Relaxed point defects in SrHfSe3 (Pnma)

Each is one defect in a periodic cell, named by the atoms that it adds and removes. Nearby atoms may have rearranged, and its site needn't be the most stable one. Unless it was free, the lattice is the bulk crystal's, which may come from another functional.

Se in place of one Sr atom (Hf12Se37Sr11, charge -1, atomic moments summing to 0.7 μB), relaxed in r2SCAN+rVV10:
60
Lattice="-8.9373 -3.9396 0 0 -11.8189 0 0 3.9396 14.458" pbc="T T T"
Se -3.041 -10.861 0.13
Se -3.079 -2.95 0.176
Se -2.91 -7.024 0.427
Hf -7.443 -10.831 0.798
Hf -7.481 -6.954 0.799
Hf -7.457 -14.795 0.853
Se -0.192 -8.891 1.547
Se -0.25 -4.951 1.51
Se -0.215 -1.007 1.548
Sr -3.953 -12.822 2.552
Sr -4.042 -8.931 2.592
Sr -3.993 -4.951 2.604
Se -6.421 -10.871 3.161
Se -6.433 -6.933 3.162
Se -6.387 -2.957 3.175
Se -1.917 -10.846 4.075
Se -1.929 -6.931 4.075
Se -1.94 -2.972 4.075
Sr -8.463 -8.888 4.636
Sr -8.431 -12.816 4.667
Sr -8.444 -4.952 4.651
Se -4.66 -8.89 5.675
Se -4.677 -4.945 5.669
Se -4.674 -0.981 5.659
Hf -2.982 -10.865 6.405
Hf -2.994 -6.909 6.398
Hf -3.022 -2.965 6.421
Se -7.51 -10.83 7.04
Se -7.485 -6.929 7.016
Se -7.495 -2.957 7.012
Se -1.467 -8.869 7.371
Se -1.471 -4.944 7.351
Se -1.45 -1.004 7.351
Hf -6.001 -8.884 8.031
Hf -5.992 -4.911 8.075
Hf -5.985 -1.001 8.066
Se -4.302 -10.854 8.781
Se -4.311 -6.897 8.769
Se -4.321 -2.965 8.791
Sr -0.391 -3.049 9.656
Sr -0.396 1.056 9.672
Sr -0.555 -6.907 9.791
Se -7.133 -4.924 10.317
Se -7.112 -0.965 10.322
Se -7.017 -8.868 10.379
Se -2.248 -1.004 10.976
Se -2.629 -8.895 11.3
Se -2.455 -4.919 11.264
Sr -4.961 -6.688 11.868
Sr -5.133 0.956 11.903
Se -3.928 -1.826 12.417
Se -8.727 -10.912 12.908
Se -8.824 -6.896 12.918
Se -8.815 -3.007 12.897
Hf -1.468 -5.019 13.581
Hf -1.648 -1.016 13.595
Hf -1.533 2.889 13.609
Se -5.953 -8.868 14.288
Se -5.932 -4.939 14.335
Se -5.951 -1.031 14.419

Se in place of one Sr atom (Hf12Se37Sr11, charge -3, atomic moments summing to 0.6 μB), loosely relaxed in r2SCAN+rVV10:
60
Lattice="-8.9373 -3.9396 0 0 -11.8189 0 0 3.9396 14.458" pbc="T T T"
Se -2.952 -10.88 0.17
Se -2.945 -2.956 0.208
Se -2.925 -6.919 0.267
Se -5.672 -4.591 0.252
Hf -7.079 -6.845 0.362
Hf -7.476 -14.691 0.864
Hf -7.427 -10.842 0.859
Se -0.027 -4.823 1.443
Se -0.045 -1.068 1.453
Se -0.222 -8.854 1.61
Sr -3.948 -12.841 2.508
Sr -3.923 -8.891 2.533
Sr -3.805 -4.931 2.656
Se -6.251 -6.899 2.955
Se -6.345 -10.876 3.194
Se -6.374 -2.909 3.23
Se -1.879 -10.878 4.079
Se -1.834 -6.883 4.12
Se -1.868 -2.94 4.12
Sr -8.309 -8.828 4.519
Sr -8.308 -4.963 4.536
Sr -8.404 -12.812 4.664
Se -4.645 -0.989 5.636
Se -4.631 -8.857 5.653
Se -4.654 -4.946 5.666
Hf -2.975 -10.855 6.392
Hf -2.971 -6.892 6.416
Hf -3.009 -2.967 6.449
Se -7.519 -10.789 6.955
Se -7.505 -6.906 6.99
Se -7.529 -2.994 6.971
Se -1.475 -8.875 7.394
Se -1.473 -4.918 7.41
Se -1.473 -1.001 7.386
Hf -6.038 -8.873 8.013
Hf -6.033 -1.005 8
Hf -6.02 -4.896 8.068
Se -4.345 -10.864 8.748
Se -4.332 -6.899 8.764
Se -4.365 -2.935 8.799
Sr -0.65 -6.877 9.812
Sr -0.547 -2.973 9.817
Sr -0.6 0.963 9.764
Se -7.305 -0.937 10.13
Se -7.048 -8.895 10.342
Se -7.144 -4.942 10.3
Se -2.648 -8.901 11.334
Se -2.527 -4.907 11.315
Se -2.462 -1.024 11.273
Sr -4.97 -6.782 11.884
Sr -5.064 0.633 11.889
Se -5.632 -2.408 12.664
Se -8.838 -3.005 12.818
Se -8.695 -10.859 12.916
Se -8.73 -6.934 12.921
Hf -1.5 -4.915 13.625
Hf -1.51 -1.031 13.632
Hf -1.448 2.909 13.625
Se -5.91 -8.864 14.299
Se -5.794 -5.174 14.378

Se in place of one Hf atom (Hf11Se37Sr12, charge -2), loosely relaxed in r2SCAN+rVV10:
60
Lattice="-8.9373 -3.9396 0 0 -11.8189 0 0 3.9396 14.458" pbc="T T T"
Se -3.127 -2.983 0.098
Se -2.924 -10.776 0.187
Se -2.981 -6.942 0.191
Hf -7.3 -10.803 0.699
Hf -7.529 -6.925 0.882
Se -7.251 -2.964 1.013
Se -0.018 -8.865 1.497
Se -0.206 -5.007 1.536
Se -0.411 -1.309 1.62
Sr -3.919 -12.815 2.448
Sr -3.936 -8.876 2.524
Sr -3.917 -4.969 2.511
Se -6.311 -10.824 3.112
Se -6.365 -6.931 3.188
Se -6.282 -2.991 3.219
Se -1.886 -10.836 4.09
Se -1.877 -6.924 4.092
Se -1.924 -3.017 4.135
Sr -8.368 -12.808 4.579
Sr -8.384 -8.887 4.61
Sr -8.436 -4.959 4.591
Se -4.64 -8.868 5.671
Se -4.642 -4.934 5.669
Se -4.639 -0.994 5.668
Hf -2.977 -10.836 6.408
Hf -2.956 -6.905 6.41
Hf -2.974 -2.967 6.442
Se -7.513 -10.842 7.023
Se -7.521 -6.896 7.027
Se -7.51 -2.95 7.009
Se -1.459 -8.871 7.415
Se -1.459 -4.942 7.421
Se -1.46 -0.983 7.413
Hf -6.01 -8.865 8.037
Hf -6.014 -4.912 8.015
Hf -6.003 -0.974 8.032
Se -4.33 -6.893 8.75
Se -4.337 -10.832 8.785
Se -4.337 -2.958 8.789
Sr -0.568 -2.933 9.814
Sr -0.627 1 9.847
Sr -0.588 -6.897 9.901
Se -7.095 -8.839 10.333
Se -7.081 -4.896 10.328
Se -7.084 -0.99 10.345
Se -2.54 -4.871 11.317
Se -2.66 -0.961 11.323
Se -2.614 -8.875 11.359
Sr -4.914 -6.766 11.832
Sr -5.023 -2.901 11.941
Sr -5.167 -10.768 12.076
Se -8.697 -10.876 12.945
Se -8.777 -6.831 12.854
Se -8.778 -2.984 12.896
Hf -1.37 -4.958 13.653
Hf -1.533 -0.99 13.656
Hf -1.442 2.95 13.717
Se -5.75 -8.465 14.079
Se -5.908 -4.806 14.259
Se -5.908 -1.067 14.438

Se in place of one Hf atom (Hf11Se37Sr12, charge -1, atomic moments summing to 0.7 μB), loosely relaxed in r2SCAN+rVV10:
60
Lattice="-8.9373 -3.9396 0 0 -11.8189 0 0 3.9396 14.458" pbc="T T T"
Se -3.035 -2.95 0.141
Se -2.991 -10.808 0.157
Se -2.994 -6.916 0.189
Hf -7.361 -10.834 0.763
Se -7.35 -14.784 0.948
Hf -7.462 -6.911 0.86
Se -0.127 -8.864 1.521
Se -0.179 -4.958 1.544
Se -0.258 -1.131 1.579
Sr -3.891 -12.789 2.501
Sr -3.946 -8.873 2.529
Sr -3.885 -4.948 2.532
Se -6.342 -10.829 3.139
Se -6.322 -2.963 3.139
Se -6.348 -6.912 3.175
Se -1.887 -10.831 4.092
Se -1.884 -6.911 4.091
Se -1.899 -2.974 4.109
Sr -8.397 -12.795 4.627
Sr -8.382 -8.874 4.629
Sr -8.424 -4.95 4.635
Se -4.652 -8.869 5.668
Se -4.651 -4.917 5.656
Se -4.653 -0.998 5.657
Hf -2.983 -10.837 6.406
Hf -2.972 -6.901 6.407
Hf -2.972 -2.959 6.424
Se -7.511 -10.835 7.049
Se -7.518 -6.897 7.046
Se -7.507 -2.953 7.027
Se -1.463 -8.868 7.399
Se -1.462 -4.936 7.401
Se -1.461 -0.983 7.402
Hf -5.997 -8.86 8.041
Hf -6.001 -4.92 8.027
Hf -5.996 -0.978 8.039
Se -4.323 -10.836 8.784
Se -4.318 -6.891 8.766
Se -4.322 -2.957 8.782
Sr -0.575 -6.896 9.847
Sr -0.569 -2.945 9.809
Sr -0.594 0.992 9.82
Se -7.076 -4.913 10.339
Se -7.075 -8.854 10.352
Se -7.074 -0.988 10.352
Se -2.612 -8.876 11.334
Se -2.587 -4.902 11.31
Se -2.633 -0.973 11.334
Sr -4.995 -6.849 11.884
Sr -5.033 -2.938 11.914
Sr -5.089 1.011 12.002
Se -8.728 -10.848 12.904
Se -8.766 -6.867 12.874
Se -8.759 -2.964 12.896
Hf -1.44 -4.953 13.626
Hf -1.502 -0.976 13.651
Hf -1.459 2.972 13.655
Se -5.809 -8.669 14.251
Se -5.913 -4.878 14.269
Se -5.848 -1.04 14.411

Sr in place of one Se atom (Hf12Se35Sr13, charge +2), relaxed in r2SCAN+rVV10:
60
Lattice="-8.9373 -3.9396 0 0 -11.8189 0 0 3.9396 14.458" pbc="T T T"
Se -2.796 -2.976 0.012
Se -3.332 -10.647 0.265
Se -3.231 -7.035 0.308
Hf -7.475 -14.711 0.779
Hf -7.446 -10.908 0.782
Hf -7.235 -6.877 1.143
Se -0.188 -1.088 1.427
Se -0.157 -4.846 1.502
Se -0.217 -8.864 1.602
Sr -4.025 -12.821 2.55
Sr -3.851 -4.883 2.583
Sr -3.84 -8.877 2.73
Se -6.376 -10.78 3.102
Se -6.378 -3.019 3.089
Se -6.249 -6.891 3.366
Se -1.882 -10.882 4.05
Se -1.885 -6.857 4.09
Se -1.895 -2.95 4.058
Sr -8.357 -12.801 4.646
Sr -8.432 -8.885 4.75
Sr -8.436 -4.922 4.702
Se -4.688 -8.867 5.712
Se -4.695 -4.922 5.694
Se -4.709 -1.003 5.66
Hf -3.038 -10.852 6.316
Hf -2.982 -6.871 6.405
Hf -2.98 -2.991 6.363
Se -7.462 -2.957 7.042
Se -7.485 -10.843 7.139
Se -7.483 -6.898 7.149
Se -1.461 -8.833 7.261
Se -1.465 -1.041 7.269
Se -1.456 -4.924 7.376
Hf -5.96 -8.875 8.118
Hf -5.958 -4.922 8.074
Hf -5.957 -0.994 8.054
Se -4.229 -10.871 8.806
Se -4.277 -6.894 8.835
Se -4.254 -2.942 8.789
Sr -0.728 0.975 9.278
Sr -0.533 -6.896 9.801
Sr -0.53 -2.989 9.811
Se -7.019 -8.905 10.434
Se -7.152 -4.8 10.397
Se -7.087 -1.059 10.401
Se -2.584 -4.993 11.337
Se -2.285 -8.997 11.391
Se -2.247 -0.871 11.417
Sr -4.672 -2.904 11.829
Sr -5.131 -6.847 11.888
Sr -4.892 0.99 11.945
Sr -8.459 -2.845 12.434
Se -8.801 -10.833 12.924
Se -8.756 -6.978 12.921
Hf -1.545 -4.933 13.701
Hf -1.773 -8.44 13.846
Hf -1.655 -1.405 13.882
Se -6.196 -4.744 14.057
Se -6.061 -1.087 14.161
Se -5.902 -8.908 14.262

Sr in place of one Se atom (Hf12Se35Sr13, charge +4), relaxed in r2SCAN+rVV10:
60
Lattice="-8.9373 -3.9396 0 0 -11.8189 0 0 3.9396 14.458" pbc="T T T"
Se -2.936 -2.99 0.107
Se -3.265 -10.641 0.2
Se -3.164 -7.068 0.224
Hf -7.423 -14.767 0.822
Hf -7.422 -10.896 0.836
Hf -7.228 -6.908 1.142
Se -0.177 -1.127 1.385
Se -0.153 -4.853 1.482
Se -0.175 -8.884 1.551
Sr -4.023 -12.839 2.636
Sr -3.856 -4.905 2.675
Sr -3.827 -8.891 2.76
Se -6.368 -10.788 3.121
Se -6.39 -3.037 3.12
Se -6.243 -6.913 3.355
Se -1.871 -10.897 4.024
Se -1.879 -2.96 4.042
Se -1.87 -6.876 4.07
Sr -8.378 -12.814 4.672
Sr -8.434 -4.943 4.741
Sr -8.431 -8.892 4.788
Se -4.679 -8.878 5.708
Se -4.674 -4.935 5.693
Se -4.699 -1.011 5.656
Hf -3.018 -10.859 6.305
Hf -2.968 -6.891 6.394
Hf -2.956 -2.998 6.355
Se -7.433 -2.967 7.047
Se -7.462 -10.852 7.134
Se -1.444 -8.849 7.249
Se -7.462 -6.905 7.152
Se -1.449 -1.04 7.263
Se -1.447 -4.937 7.362
Hf -5.928 -0.998 8.034
Hf -5.94 -8.887 8.117
Hf -5.93 -4.936 8.062
Se -4.201 -10.872 8.795
Se -4.246 -6.91 8.829
Se -4.227 -2.949 8.772
Sr -0.677 0.965 9.252
Sr -0.503 -6.917 9.73
Sr -0.504 -2.978 9.745
Se -7.025 -8.902 10.439
Se -7.11 -4.813 10.403
Se -7.049 -1.043 10.402
Se -2.524 -4.998 11.293
Se -2.262 -9.04 11.403
Se -2.217 -0.833 11.426
Sr -5.104 -6.86 11.823
Sr -4.65 -2.915 11.761
Sr -4.936 0.98 11.864
Sr -8.348 -2.829 12.393
Se -8.806 -6.903 12.946
Se -8.841 -10.922 12.954
Hf -1.447 -4.959 13.591
Hf -1.838 -8.565 13.849
Hf -1.706 -1.302 13.878
Se -6.143 -4.787 14.084
Se -6.02 -1.105 14.167
Se -5.914 -8.907 14.264

Sr in place of one Se atom (Hf12Se35Sr13, charge +3, atomic moments summing to 0.6 μB), relaxed in r2SCAN+rVV10:
60
Lattice="-8.9373 -3.9396 0 0 -11.8189 0 0 3.9396 14.458" pbc="T T T"
Se -2.839 -2.992 0.05
Se -3.297 -10.653 0.227
Se -3.186 -7.053 0.256
Hf -7.44 -14.769 0.801
Hf -7.426 -10.896 0.807
Hf -7.24 -6.906 1.149
Se -0.182 -1.116 1.418
Se -0.155 -4.867 1.51
Se -0.175 -8.886 1.568
Sr -4.009 -12.839 2.586
Sr -3.842 -4.904 2.62
Sr -3.827 -8.889 2.737
Se -6.358 -10.793 3.108
Se -6.374 -3.037 3.106
Se -6.242 -6.91 3.361
Se -1.868 -10.892 4.034
Se -1.881 -2.964 4.049
Se -1.873 -6.875 4.081
Sr -8.362 -12.813 4.656
Sr -8.43 -4.939 4.723
Sr -8.428 -8.897 4.772
Se -4.696 -1.012 5.648
Se -4.677 -8.877 5.705
Se -4.674 -4.935 5.691
Hf -3.02 -10.86 6.307
Hf -2.969 -6.888 6.398
Hf -2.962 -2.998 6.358
Se -7.444 -2.967 7.042
Se -7.467 -10.851 7.133
Se -7.467 -6.905 7.15
Se -1.444 -8.848 7.253
Se -1.448 -1.042 7.263
Se -1.446 -4.936 7.366
Hf -5.931 -0.999 8.031
Hf -5.941 -8.885 8.113
Hf -5.94 -4.931 8.068
Se -4.21 -10.877 8.794
Se -4.257 -6.904 8.826
Se -4.234 -2.949 8.775
Sr -0.695 0.963 9.268
Sr -0.512 -6.912 9.767
Sr -0.508 -2.988 9.783
Se -7.011 -8.911 10.43
Se -7.122 -4.803 10.4
Se -7.049 -1.051 10.39
Se -2.548 -5.003 11.304
Se -2.285 -9.01 11.381
Se -2.234 -0.869 11.406
Sr -5.111 -6.859 11.848
Sr -4.646 -2.919 11.788
Sr -4.905 0.979 11.897
Sr -8.395 -2.801 12.411
Se -8.806 -10.892 12.937
Se -8.757 -6.947 12.93
Hf -1.499 -4.953 13.643
Hf -1.799 -8.506 13.838
Hf -1.66 -1.363 13.866
Se -6.163 -4.765 14.075
Se -6.028 -1.111 14.174
Se -5.909 -8.92 14.276

Hf in place of one Se atom (Hf13Se35Sr12, charge +2), loosely relaxed in r2SCAN+rVV10:
60
Lattice="-8.9373 -3.9396 0 0 -11.8189 0 0 3.9396 14.458" pbc="T T T"
Se -3.131 -10.844 0.155
Se -3.047 -2.945 0.158
Se -3.203 -7.052 0.253
Hf -7.443 -14.775 0.792
Hf -7.587 -6.822 0.811
Hf -7.467 -10.917 0.909
Se -0.257 -0.974 1.538
Se -0.21 -8.899 1.584
Se -0.173 -4.975 1.715
Sr -4.028 -4.943 2.526
Sr -3.952 -12.84 2.57
Sr -3.855 -8.889 2.671
Se -6.315 -10.818 3.147
Se -6.386 -6.949 3.068
Se -6.39 -2.962 3.125
Se -1.871 -10.848 4.08
Se -1.899 -6.87 4.069
Se -1.884 -2.961 4.054
Sr -8.384 -4.937 4.644
Sr -8.381 -12.794 4.677
Sr -8.373 -8.861 4.755
Se -4.656 -4.891 5.617
Se -4.668 -8.849 5.695
Se -4.666 -0.964 5.682
Hf -2.999 -10.821 6.36
Hf -2.945 -6.878 6.373
Hf -2.924 -2.907 6.353
Se -7.46 -10.815 7.148
Se -7.44 -6.868 7.098
Se -7.437 -2.927 7.061
Se -1.432 -8.805 7.292
Se -1.435 -4.905 7.343
Se -1.418 -0.965 7.324
Hf -5.847 -4.882 7.906
Hf -5.935 -8.841 8.097
Hf -5.939 -0.959 8.103
Se -4.222 -10.838 8.829
Se -4.25 -6.843 8.788
Se -4.208 -2.916 8.789
Sr -0.584 1.134 9.456
Sr -0.531 -2.96 9.658
Sr -0.52 -6.853 9.812
Se -7.037 -4.83 10.292
Se -7.026 -8.804 10.417
Se -7.04 -1.034 10.438
Se -2.504 -8.881 11.314
Se -2.556 -4.856 11.309
Se -1.913 -0.724 11.466
Sr -5.039 -10.775 11.913
Sr -4.885 -6.901 11.864
Sr -4.759 -2.821 11.856
Hf -8.293 -4.532 12.482
Se -8.811 -10.858 12.919
Se -8.799 -7.007 12.991
Hf -1.594 -8.751 13.688
Hf -1.555 -4.916 13.675
Se -6.152 -4.871 14.032
Hf -1.636 -1.142 14.081
Se -6.01 -1.02 14.222
Se -5.946 -8.865 14.29

Hf in place of one Se atom (Hf13Se35Sr12, charge +4, atomic moments summing to 1.4 μB), relaxed in r2SCAN+rVV10:
60
Lattice="-8.9373 -3.9396 0 0 -11.8189 0 0 3.9396 14.458" pbc="T T T"
Se -3.013 -10.847 0.139
Se -2.855 -2.839 0.098
Se -3.09 -7.027 0.262
Hf -7.354 -14.666 0.827
Hf -7.41 -10.945 0.806
Hf -7.299 -6.537 0.757
Se -8.935 -8.691 1.095
Se -0.189 -8.85 1.535
Se -0.136 -0.871 1.496
Sr -3.909 -12.776 2.448
Sr -3.953 -4.868 2.594
Sr -3.887 -8.866 2.655
Se -6.377 -10.767 3.106
Se -6.32 -6.872 3.066
Se -6.335 -2.879 3.151
Se -1.88 -10.836 4.049
Se -1.877 -6.811 4.04
Se -1.86 -2.925 4.018
Sr -8.43 -12.76 4.621
Sr -8.357 -8.818 4.641
Sr -8.347 -4.889 4.642
Se -4.601 -0.957 5.477
Se -4.686 -4.865 5.646
Se -4.687 -8.844 5.664
Hf -2.932 -10.745 6.348
Hf -3.002 -6.876 6.325
Hf -2.88 -2.96 6.341
Se -7.46 -6.853 7.094
Se -7.507 -10.875 7.168
Se -7.51 -2.871 7.186
Se -1.474 -8.811 7.348
Se -1.445 -4.901 7.326
Se -1.441 -0.962 7.298
Hf -5.767 -0.962 7.635
Hf -5.901 -4.885 7.963
Hf -5.97 -8.85 8.082
Se -4.301 -10.894 8.783
Se -4.271 -6.85 8.764
Se -4.309 -2.856 8.785
Sr -0.561 -2.965 9.68
Sr -0.82 0.986 9.661
Sr -0.727 -6.79 9.758
Se -7.034 -8.895 10.376
Se -7.074 -4.871 10.391
Se -2.534 -8.829 11.265
Se -2.599 -4.882 11.296
Se -2.52 -0.96 11.291
Sr -4.886 -6.911 11.818
Sr -4.852 -10.698 11.945
Sr -4.815 -2.919 11.914
Se -8.26 -2.207 12.495
Se -8.679 -10.703 12.838
Se -8.826 -7.083 12.832
Hf -7.946 -4.701 12.855
Hf -1.399 -8.709 13.573
Hf -1.537 -5.01 13.641
Hf -1.872 -1.118 13.734
Se -5.845 -8.813 14.239
Se -5.791 -4.941 14.177
Se -5.708 -0.776 14.279

Hf in place of one Se atom (Hf13Se35Sr12, charge +6), relaxed in r2SCAN+rVV10:
60
Lattice="-8.9373 -3.9396 0 0 -11.8189 0 0 3.9396 14.458" pbc="T T T"
Se -5.903 -12.701 0.023
Se -3.004 -10.774 0.083
Se -3.041 -6.828 0.054
Se -3.024 -2.912 0.081
Hf -7.647 -10.773 0.424
Hf -7.591 -14.707 0.617
Hf -7.449 -6.885 0.859
Se -0.208 -8.738 1.54
Se -0.183 -4.953 1.549
Se -0.227 -0.917 1.519
Sr -3.952 -4.917 2.383
Sr -3.568 -0.955 2.387
Sr -3.712 -8.731 2.47
Se -6.481 -2.811 3.126
Se -6.36 -6.895 3.157
Se -1.947 -2.973 4.034
Se -1.916 -10.781 4.075
Se -1.93 -6.741 4.076
Sr -8.728 -12.702 4.642
Sr -8.59 -4.967 4.551
Sr -8.46 -8.743 4.659
Hf -5.733 -2.853 5.468
Se -4.588 -0.683 5.54
Se -4.645 -8.814 5.609
Se -4.573 -5.005 5.601
Hf -2.907 -10.621 6.432
Hf -2.93 -6.963 6.405
Hf -2.645 -2.911 6.462
Se -7.464 -10.742 6.916
Se -7.5 -6.83 7.012
Se -7.655 -2.886 7.01
Se -1.39 -8.779 7.436
Se -1.43 -4.928 7.391
Se -1.441 -0.87 7.382
Hf -6.022 -8.786 8.039
Hf -5.995 -5.039 8.15
Hf -6.003 -0.7 8.153
Se -4.423 -2.852 8.459
Se -4.259 -10.725 8.775
Se -4.269 -6.858 8.753
Sr -0.527 -2.898 9.728
Sr -0.55 -6.808 9.806
Sr -0.652 1.036 9.912
Se -7.032 -8.81 10.346
Se -7.073 -4.829 10.365
Se -7.094 -0.94 10.356
Se -2.607 -4.829 11.229
Se -2.592 -8.777 11.27
Se -2.612 -0.978 11.253
Sr -4.999 -10.764 11.925
Sr -4.981 -6.833 11.9
Sr -5.031 -2.893 11.93
Se -8.788 -6.851 12.708
Se -8.747 -10.746 12.811
Se -8.721 -2.918 12.891
Hf -1.601 -4.876 13.548
Hf -1.478 2.97 13.544
Hf -1.538 -0.887 13.552
Se -5.971 -0.903 14.348
Se -5.914 -4.939 14.39

Hf in place of one Se atom (Hf13Se35Sr12, charge -2), loosely relaxed in r2SCAN+rVV10:
60
Lattice="-8.9373 -3.9396 0 0 -11.8189 0 0 3.9396 14.458" pbc="T T T"
Se -2.995 -10.81 0.123
Se -2.981 -6.91 0.134
Se -2.971 -2.947 0.116
Hf -7.412 -14.758 0.838
Hf -7.41 -10.831 0.856
Hf -7.418 -6.89 0.866
Se -0.145 -8.879 1.582
Se -0.174 -4.918 1.559
Se -0.161 -0.944 1.592
Sr -3.773 -4.951 2.445
Sr -3.701 -12.776 2.454
Sr -3.945 -8.859 2.614
Se -6.353 -10.873 3.159
Se -6.358 -6.829 3.166
Se -1.932 -10.788 4.107
Se -1.915 -6.856 4.079
Se -1.954 -3.02 4.079
Sr -8.696 -12.724 4.749
Sr -8.397 -8.86 4.698
Sr -8.754 -5.003 4.755
Hf -5.833 -2.958 4.998
Se -4.594 -0.836 5.447
Se -4.624 -5.098 5.552
Se -4.625 -8.846 5.708
Hf -3.066 -10.96 6.527
Hf -2.953 -6.859 6.512
Hf -3.198 -2.944 6.462
Se -7.468 -10.844 7.007
Se -7.495 -6.884 7.019
Se -7.587 -2.972 6.963
Se -1.484 -8.876 7.42
Se -1.446 -4.928 7.406
Se -1.489 -0.991 7.452
Hf -5.827 -1.079 7.78
Hf -5.888 -4.851 7.884
Hf -5.973 -8.864 7.994
Se -4.337 -10.834 8.827
Se -4.323 -6.889 8.806
Se -4.248 -2.978 8.87
Sr -0.449 -6.911 9.718
Sr -0.541 -2.952 9.707
Sr -0.533 0.99 9.812
Se -7.026 -1.013 10.244
Se -7.054 -4.914 10.274
Se -7.076 -8.847 10.352
Se -2.556 -8.836 11.32
Se -2.544 -4.941 11.321
Se -2.586 -0.984 11.332
Sr -5.081 0.975 11.834
Sr -5.065 -6.873 11.857
Sr -5.114 -2.944 11.862
Se -8.686 -6.895 12.899
Se -8.689 -2.938 12.909
Se -8.646 -10.841 12.969
Hf -1.464 -4.906 13.624
Hf -1.432 -0.993 13.601
Hf -1.469 2.95 13.622
Se -5.888 -4.912 14.339
Se -5.872 -8.887 14.36
Se -5.872 -0.957 14.386

Hf in place of one Se atom (Hf13Se35Sr12, charge +3, atomic moments summing to 0.7 μB), relaxed in r2SCAN+rVV10:
60
Lattice="-8.9373 -3.9396 0 0 -11.8189 0 0 3.9396 14.458" pbc="T T T"
Se -2.805 -2.868 0.068
Se -3.019 -10.841 0.157
Se -3.125 -7.044 0.271
Hf -7.363 -14.659 0.815
Hf -7.395 -10.928 0.784
Hf -7.315 -6.528 0.754
Se -8.924 -8.683 1.103
Se -0.182 -8.834 1.541
Se -0.143 -0.854 1.506
Sr -3.886 -12.794 2.412
Sr -3.91 -8.878 2.625
Sr -3.943 -4.874 2.556
Se -6.374 -10.788 3.112
Se -6.317 -6.86 3.074
Se -6.325 -2.881 3.144
Se -1.878 -6.814 4.044
Se -1.858 -2.925 4.03
Se -1.879 -10.833 4.058
Sr -8.425 -12.758 4.609
Sr -8.344 -8.817 4.588
Sr -8.333 -4.885 4.631
Se -4.587 -0.955 5.468
Se -4.677 -4.866 5.647
Se -4.68 -8.846 5.663
Hf -3.001 -6.876 6.327
Hf -2.926 -10.745 6.358
Hf -2.882 -2.964 6.352
Se -7.467 -6.86 7.078
Se -7.508 -10.876 7.158
Se -7.512 -2.864 7.171
Se -1.443 -4.903 7.332
Se -1.438 -0.961 7.309
Se -1.473 -8.811 7.365
Hf -5.761 -0.962 7.623
Hf -5.919 -4.888 7.971
Hf -5.981 -8.848 8.075
Se -4.313 -10.89 8.781
Se -4.283 -6.849 8.759
Se -4.324 -2.861 8.782
Sr -0.574 -2.964 9.704
Sr -0.827 0.973 9.704
Sr -0.723 -6.788 9.785
Se -7.034 -8.892 10.372
Se -7.092 -4.871 10.371
Se -2.534 -8.823 11.262
Se -2.606 -4.893 11.293
Se -2.57 -0.974 11.27
Sr -4.883 -6.908 11.83
Sr -4.831 -2.938 11.947
Sr -4.826 1.112 11.976
Se -8.24 -2.197 12.512
Se -8.682 -10.705 12.842
Se -8.854 -7.064 12.835
Hf -7.947 -4.685 12.868
Hf -1.41 -8.674 13.586
Hf -1.536 -4.953 13.661
Hf -1.82 -1.188 13.698
Se -5.841 -8.812 14.229
Se -5.787 -4.958 14.199
Se -5.708 -0.767 14.292

Hf in place of one Se atom (Hf13Se35Sr12, charge +5, atomic moments summing to 0.7 μB), relaxed in r2SCAN+rVV10:
60
Lattice="-8.9373 -3.9396 0 0 -11.8189 0 0 3.9396 14.458" pbc="T T T"
Se -2.862 -2.841 0.099
Se -3.03 -10.848 0.151
Se -3.104 -7.032 0.261
Hf -7.37 -14.672 0.832
Hf -7.264 -6.567 0.835
Hf -7.403 -10.943 0.865
Se -8.936 -8.676 1.093
Se -0.189 -8.819 1.539
Se -0.118 -0.905 1.502
Sr -3.906 -12.785 2.468
Sr -3.929 -4.858 2.596
Sr -3.837 -8.865 2.678
Se -6.362 -10.748 3.123
Se -6.297 -6.879 3.102
Se -6.356 -2.88 3.152
Se -1.87 -10.842 4.047
Se -1.868 -6.805 4.038
Se -1.851 -2.923 4.016
Sr -8.441 -12.761 4.652
Sr -8.376 -8.821 4.694
Sr -8.36 -4.885 4.67
Se -4.606 -0.955 5.479
Se -4.677 -4.864 5.619
Se -4.686 -8.846 5.663
Hf -2.935 -10.745 6.343
Hf -2.998 -6.882 6.324
Hf -2.878 -2.952 6.335
Se -7.454 -6.858 7.092
Se -7.501 -10.872 7.179
Se -7.506 -2.869 7.194
Se -1.472 -8.808 7.341
Se -1.452 -4.902 7.32
Se -1.44 -0.961 7.293
Hf -5.765 -0.96 7.642
Hf -5.881 -4.888 7.912
Hf -5.96 -8.85 8.09
Se -4.29 -10.893 8.785
Se -4.264 -6.841 8.761
Se -4.304 -2.864 8.779
Sr -0.827 0.994 9.628
Sr -0.708 -6.787 9.744
Sr -0.565 -2.975 9.651
Se -7.081 -4.887 10.346
Se -7.027 -8.893 10.386
Se -2.52 -8.826 11.264
Se -2.591 -4.879 11.289
Se -2.5 -0.954 11.292
Sr -4.888 -6.91 11.798
Sr -4.844 -10.696 11.931
Sr -4.817 -2.915 11.875
Se -8.26 -2.217 12.522
Hf -7.99 -4.709 12.727
Se -8.824 -7.086 12.845
Se -8.694 -10.706 12.858
Hf -1.425 -8.707 13.574
Hf -1.57 -5.017 13.63
Hf -1.877 -1.124 13.731
Se -5.854 -4.911 14.122
Se -5.863 -8.802 14.257
Se -5.721 -0.784 14.3
